Relaxed structures: Zr10Ga3Bi3

One point defect at a time was put into Zr10Ga3Bi3: Ga vacancy; Zr vacancy (next to 2 Bi, 3 Ga and 10 Zr); Bi vacancy. The perfect cell has 32 atoms. Its lattice was held, and the atoms relaxed.

A neutral Ga vacancy in Zr10Ga3Bi3 (P-62m), 32-atom cell, relaxed in r2SCAN:
{"group": "Amm2", "cell": {"a": 11.525, "b": 14.555, "c": 8.403}, "sites": [["Bi", "4c", 0.2432, 0, 0.3985], ["Bi", "8f", 0.2462, 0.1993, 0.8029], ["Ga", "2b", 0.5, 0, 0.6167], ["Ga", "4d", 0, 0.1944, 0.1902], ["Ga", "4e", 0.5, 0.1923, 0.1953], ["Zr", "2a", 0, 0, 0.2028], ["Zr", "2b", 0.5, 0, 0.2563], ["Zr", "4c", 0.2633, 0, 0.768], ["Zr", "4d", 0, 0.1212, 0.8712], ["Zr", "4e", 0.5, 0.1268, 0.8761], ["Zr", "8f", 0.1188, 0.1631, 0.5009], ["Zr", "8f", 0.2556, 0.1209, 0.1216], ["Zr", "8f", 0.3797, 0.1661, 0.5024]]}

A neutral Ga vacancy in Zr10Ga3Bi3 (P-62m), 32-atom cell, relaxed in PBEsol:
{"group": "Amm2", "cell": {"a": 11.401, "b": 14.421, "c": 8.326}, "sites": [["Bi", "4c", 0.2442, 0, 0.6007], ["Bi", "8f", 0.2462, 0.1998, 0.1976], ["Ga", "2b", 0.5, 0, 0.3847], ["Ga", "4d", 0, 0.195, 0.8096], ["Ga", "4e", 0.5, 0.1928, 0.8043], ["Zr", "2a", 0, 0, 0.7954], ["Zr", "2b", 0.5, 0, 0.7442], ["Zr", "4c", 0.2635, 0, 0.2313], ["Zr", "4d", 0, 0.1212, 0.1283], ["Zr", "4e", 0.5, 0.1264, 0.1239], ["Zr", "8f", 0.1183, 0.163, 0.4992], ["Zr", "8f", 0.2546, 0.1204, 0.879], ["Zr", "8f", 0.3798, 0.1662, 0.4976]]}

A neutral Zr vacancy (next to 2 Bi, 3 Ga and 10 Zr) in Zr10Ga3Bi3 (P-62m), 32-atom cell, relaxed in r2SCAN:
{"group": "Amm2", "cell": {"a": 11.525, "b": 14.555, "c": 8.403}, "sites": [["Bi", "4c", 0.2383, 0, 0.3918], ["Bi", "8f", 0.2506, 0.1988, 0.8003], ["Ga", "2a", 0, 0, 0.6269], ["Ga", "2b", 0.5, 0, 0.6119], ["Ga", "4d", 0, 0.1937, 0.1988], ["Ga", "4e", 0.5, 0.1928, 0.1903], ["Zr", "2b", 0.5, 0, 0.2525], ["Zr", "4c", 0.2503, 0, 0.7571], ["Zr", "4d", 0, 0.1243, 0.8791], ["Zr", "4e", 0.5, 0.1243, 0.8731], ["Zr", "8f", 0.119, 0.169, 0.5025], ["Zr", "8f", 0.2571, 0.12, 0.1182], ["Zr", "8f", 0.38, 0.165, 0.498]]}

A neutral Zr vacancy (next to 2 Bi, 3 Ga and 10 Zr) in Zr10Ga3Bi3 (P-62m), 32-atom cell, relaxed in PBEsol:
{"group": "Amm2", "cell": {"a": 11.401, "b": 14.421, "c": 8.326}, "sites": [["Bi", "4c", 0.2349, 0, 0.6079], ["Bi", "8f", 0.2511, 0.1992, 0.1998], ["Ga", "2a", 0, 0, 0.376], ["Ga", "2b", 0.5, 0, 0.3889], ["Ga", "4d", 0, 0.1925, 0.8001], ["Ga", "4e", 0.5, 0.1936, 0.8095], ["Zr", "2b", 0.5, 0, 0.748], ["Zr", "4c", 0.2512, 0, 0.2432], ["Zr", "4d", 0, 0.1238, 0.1211], ["Zr", "4e", 0.5, 0.1242, 0.1267], ["Zr", "8f", 0.1185, 0.1703, 0.4964], ["Zr", "8f", 0.2576, 0.1198, 0.8821], ["Zr", "8f", 0.3799, 0.1643, 0.5023]]}

A neutral Bi vacancy in Zr10Ga3Bi3 (P-62m), 32-atom cell, relaxed in r2SCAN:
{"group": "Amm2", "cell": {"a": 11.525, "b": 14.555, "c": 8.403}, "sites": [["Bi", "2a", 0, 0, 0.3982], ["Bi", "4d", 0, 0.199, 0.7992], ["Bi", "4e", 0.5, 0.2011, 0.8071], ["Ga", "4c", 0.2477, 0, 0.6174], ["Ga", "8f", 0.2542, 0.193, 0.19], ["Zr", "2a", 0, 0, 0.7577], ["Zr", "2b", 0.5, 0, 0.7727], ["Zr", "4c", 0.2495, 0, 0.2416], ["Zr", "4d", 0, 0.1211, 0.1198], ["Zr", "4e", 0.5, 0.1103, 0.1339], ["Zr", "8f", 0.1342, 0.1674, 0.4982], ["Zr", "8f", 0.2493, 0.1255, 0.8742], ["Zr", "8f", 0.3738, 0.152, 0.4962]]}

A neutral Bi vacancy in Zr10Ga3Bi3 (P-62m), 32-atom cell, relaxed in PBEsol:
{"group": "Amm2", "cell": {"a": 11.401, "b": 14.421, "c": 8.326}, "sites": [["Bi", "2a", 0, 0, 0.6003], ["Bi", "4d", 0, 0.1995, 0.2016], ["Bi", "4e", 0.5, 0.202, 0.1939], ["Ga", "4c", 0.2462, 0, 0.3823], ["Ga", "8f", 0.2551, 0.194, 0.8098], ["Zr", "2a", 0, 0, 0.2407], ["Zr", "2b", 0.5, 0, 0.2182], ["Zr", "4c", 0.2488, 0, 0.7602], ["Zr", "4d", 0, 0.1205, 0.8809], ["Zr", "4e", 0.5, 0.1096, 0.8672], ["Zr", "8f", 0.1351, 0.1676, 0.5021], ["Zr", "8f", 0.2494, 0.1253, 0.1252], ["Zr", "8f", 0.3746, 0.15, 0.5048]]}
